Relaxed surfaces of Ga8In4As2O23 (P321)

Miller indices refer to the conventional cell with roughly a = 5.1 Å, c = 18.2 Å. A slab's termination, or an adsorbate's site, needn't be the most stable one. Unless it was free, the lattice is the bulk crystal's, which may come from another functional.

A (0001) slab (2 As, 8 Ga, 4 In and 23 O atoms), relaxed in r2SCAN+rVV10:
37
Lattice="5.1269 0 0 -2.5634 4.44 0 0 0 32.6449" pbc="T T F"
O 2.563 1.48 7.151
As 2.563 1.48 8.741
O 3.322 0.059 9.489
O 0.953 1.533 9.489
O 3.415 2.848 9.489
Ga 0 2.96 10.412
In 0 0 10.741
O -0.836 1.66 11.76
O 1.544 2.886 11.76
O -0.707 4.334 11.76
Ga 2.563 1.48 12.584
In 0 2.96 13.356
O 3.431 0.269 14.093
O 1.081 1.334 14.093
O 3.179 2.837 14.093
Ga 0 0 14.935
Ga 2.563 1.48 15.478
O 1.577 0 16.322
O -0.789 1.366 16.322
O 1.775 3.074 16.322
Ga 0 2.96 17.167
Ga 0 0 17.71
O 0.615 1.603 18.552
O -1.482 3.106 18.552
O 0.867 4.171 18.552
In 2.563 1.48 19.289
Ga 0 2.96 20.06
O 1.856 0.106 20.885
O 4.107 1.554 20.885
O 1.727 2.78 20.885
In 0 0 21.904
Ga 2.563 1.48 22.233
O 0.851 1.592 23.156
O -1.61 2.907 23.156
O 0.759 4.381 23.156
As 0 2.96 23.904
O 0 2.96 25.494

A (0001) slab (4 As, 16 Ga, 8 In and 46 O atoms), relaxed in r2SCAN+rVV10 with the first 42 atoms held:
74
Lattice="5.1269 0 0 -2.5634 4.44 0 0 0 50.8526" pbc="T T F"
Ga 2.563 1.48 15.477
O 1.578 0 16.322
O -0.789 1.366 16.322
O 1.775 3.074 16.322
Ga 0 2.96 17.168
Ga 0 0 17.708
O 0.614 1.603 18.553
O -1.483 3.107 18.553
O 0.869 4.171 18.553
In 2.563 1.48 19.291
Ga 0 2.96 20.06
O 1.864 0.108 20.885
O 4.101 1.56 20.885
O 1.725 2.772 20.885
In 0 0 21.868
Ga 2.563 1.48 22.261
O 0.826 1.591 23.135
O -1.598 2.929 23.135
O 0.772 4.36 23.135
As 0 2.96 23.878
O 2.563 1.48 25.378
O 0 2.96 25.475
As 2.563 1.48 26.975
O 3.336 0.08 27.718
O 0.965 1.511 27.718
O 3.39 2.849 27.718
Ga 0 2.96 28.591
In 0 0 28.985
O -0.838 1.669 29.968
O 1.538 2.88 29.968
O -0.699 4.332 29.968
Ga 2.563 1.48 30.793
In 0 2.96 31.561
O 3.432 0.269 32.299
O 1.081 1.333 32.299
O 3.178 2.838 32.299
Ga 0 0 33.144
Ga 2.563 1.48 33.684
O 1.578 0 34.53
O -0.789 1.366 34.53
O 1.775 3.074 34.53
Ga 0 2.96 35.376
O 2.563 1.48 7.151
As 2.563 1.48 8.741
O 3.322 0.059 9.489
O 0.953 1.533 9.489
O 3.415 2.848 9.489
Ga 0 2.96 10.412
In 0 0 10.741
O -0.836 1.66 11.76
O 1.544 2.886 11.76
O -0.707 4.334 11.76
Ga 2.563 1.48 12.584
In 0 2.96 13.356
O 3.431 0.269 14.093
O 1.081 1.334 14.093
O 3.179 2.837 14.093
Ga 0 0 14.935
Ga 0 0 35.917
O 0.615 1.603 36.76
O -1.482 3.106 36.76
O 0.867 4.171 36.76
In 2.563 1.48 37.496
Ga 0 2.96 38.268
O 1.856 0.106 39.093
O 4.107 1.554 39.093
O 1.727 2.78 39.093
In 0 0 40.111
Ga 2.563 1.48 40.441
O 0.851 1.592 41.363
O -1.61 2.907 41.363
O 0.759 4.381 41.363
As 0 2.96 42.112
O 0 2.96 43.701
